Relaxed structures: Pa-3 MgSe2(100) on Fm-3m MgO(100)

1 cell of MgSe2(100) on 5 of MgO(100), with [001] along [01-3]; the film is strained by +2.7% and +2.7% in the plane and −1.4% along its normal. The learned potential PET-MAD placed the film on the substrate, for up to three pairs of terminations. DFT then relaxed up to 6 Å on each side of the interface, with the rest of the substrate held and the rest of the film rigid, and the same atoms of each slab alone.

The interface (57 Mg, 45 O and 24 Se atoms), relaxed in r2SCAN+rVV10:
126
Lattice="2.9591 5.9181 0 -5.9181 2.9591 0 0 0 50.4" pbc="T T F"
O -1.482 1.479 6.758
Mg -2.962 2.959 6.774
Mg -0.003 2.959 6.774
O -4.441 4.438 6.758
O -1.482 4.438 6.758
O 1.477 4.438 6.758
Mg -2.962 5.918 6.774
Mg -0.003 5.918 6.774
Mg 2.956 5.918 6.774
O -1.482 7.397 6.758
Mg -1.482 1.479 8.862
O -2.962 2.958 8.881
O -0.003 2.959 8.881
Mg -4.441 4.439 8.862
Mg -1.482 4.439 8.862
Mg 1.477 4.439 8.862
O -2.962 5.918 8.881
O -0.003 5.918 8.881
O 2.956 5.918 8.881
Mg -1.482 7.397 8.862
O -1.481 1.479 10.974
Mg -2.961 2.959 10.957
Mg -0.002 2.959 10.957
O -4.44 4.438 10.974
O -1.481 4.438 10.974
O 1.478 4.438 10.974
Mg -2.961 5.918 10.957
Mg -0.002 5.918 10.957
Mg 2.957 5.918 10.957
O -1.481 7.397 10.974
O 0 0 13.057
Mg -1.48 1.48 13.057
O -2.959 2.959 13.057
O 0 2.959 13.057
Mg -4.439 4.439 13.057
Mg -1.48 4.439 13.057
Mg 1.48 4.439 13.057
O -2.959 5.918 13.057
O 0 5.918 13.057
Mg -1.48 7.398 13.057
Mg 0 0 15.149
O -1.48 1.48 15.149
Mg -2.959 2.959 15.149
Mg 0 2.959 15.149
O -4.439 4.439 15.149
O -1.48 4.439 15.149
O 1.48 4.439 15.149
Mg -2.959 5.918 15.149
Mg 0 5.918 15.149
O -1.48 7.398 15.149
O 0 0 17.242
Mg -1.48 1.48 17.242
O -2.959 2.959 17.242
O 0 2.959 17.242
Mg -4.439 4.439 17.242
Mg -1.48 4.439 17.242
Mg 1.48 4.439 17.242
O -2.959 5.918 17.242
O 0 5.918 17.242
Mg -1.48 7.398 17.242
O -1.482 1.477 19.343
Mg -2.96 2.955 19.346
Mg -0.003 2.957 19.342
O -4.44 4.436 19.341
O -1.482 4.437 19.342
O 1.477 4.438 19.341
Mg -2.959 5.917 19.342
Mg -0.002 5.918 19.346
Mg 2.957 5.916 19.344
O -1.48 7.396 19.343
O -0.008 2.959 21.427
Mg -4.444 4.43 21.439
Mg -1.483 4.435 21.447
Mg 1.477 4.44 21.444
O -2.956 5.915 21.432
O 2.954 5.912 21.44
Mg -1.488 1.478 21.457
O -2.964 2.95 21.453
O -0.002 5.919 21.458
Mg -1.477 7.393 21.457
Mg 0.006 2.962 23.494
O -4.466 4.444 23.517
O 1.491 4.421 23.547
Mg -2.974 5.9 23.499
Mg 2.954 5.915 23.527
O -1.467 1.49 23.596
Mg -2.977 2.963 23.58
O -1.482 4.431 23.557
Mg 0.006 5.9 23.59
O -1.498 7.386 23.609
Se -2.882 3.824 26.334
Se 0.174 5.998 26.412
Mg -1.063 2.008 27.155
Mg -2.356 6.395 27.187
Se -4.861 3.175 27.545
Se 0.835 3.988 27.535
Se -1.949 1.577 29.573
Se -2.174 5.381 29.577
Mg -4.001 3.373 30.169
Mg 0.493 4.822 30.167
Se -0.06 2.212 30.884
Se -2.802 7.28 30.878
Se -3.034 3.676 32.701
Se 0.158 5.781 32.701
Mg -1.013 1.884 33.37
Mg -2.494 6.324 33.371
Se -4.91 3.05 34.041
Se 0.777 3.906 34.04
Se -1.952 1.571 35.876
Se -2.182 5.384 35.877
Mg -3.973 3.365 36.547
Mg 0.469 4.843 36.547
Se -0.077 2.198 37.215
Se -2.802 7.26 37.216
Se -3.034 3.676 39.054
Se 0.158 5.781 39.054
Mg -1.056 1.877 39.763
Mg -2.472 6.287 39.76
Se -4.94 3.023 40.334
Se 0.777 3.865 40.332
Se -1.907 1.646 42.381
Se -2.137 5.458 42.375
Mg -4.066 3.45 42.737
Mg 0.602 4.817 42.738
Se 0.043 2.306 43.624
Se -2.778 7.41 43.621

The strained slab of Pa-3 MgSe2(100) alone (12 Mg and 24 Se atoms), relaxed in r2SCAN+rVV10:
36
Lattice="2.9591 5.9181 0 -5.9181 2.9591 0 0 0 30.72" pbc="T T F"
Se -2.941 3.77 6.707
Se 0.157 5.92 6.705
Mg -1.129 1.958 7.593
Mg -2.382 6.282 7.591
Se -4.893 3.108 7.945
Se 0.798 3.967 7.948
Se -1.994 1.53 9.993
Se -2.209 5.333 9.993
Mg -4.041 3.337 10.558
Mg 0.462 4.791 10.561
Se -0.092 2.181 11.284
Se -2.83 7.244 11.284
Se -3.07 3.642 13.092
Se 0.123 5.747 13.092
Mg -1.049 1.85 13.761
Mg -2.529 6.289 13.761
Se -4.945 3.016 14.432
Se 0.742 3.872 14.431
Se -1.987 1.537 16.267
Se -2.217 5.35 16.268
Mg -4.008 3.331 16.938
Mg 0.433 4.809 16.938
Se -0.112 2.164 17.606
Se -2.837 7.226 17.607
Se -3.07 3.642 19.445
Se 0.123 5.747 19.444
Mg -1.092 1.843 20.154
Mg -2.508 6.252 20.15
Se -4.975 2.989 20.725
Se 0.742 3.831 20.723
Se -1.942 1.612 22.772
Se -2.172 5.423 22.766
Mg -4.102 3.416 23.128
Mg 0.566 4.783 23.128
Se 0.007 2.272 24.015
Se -2.814 7.375 24.012
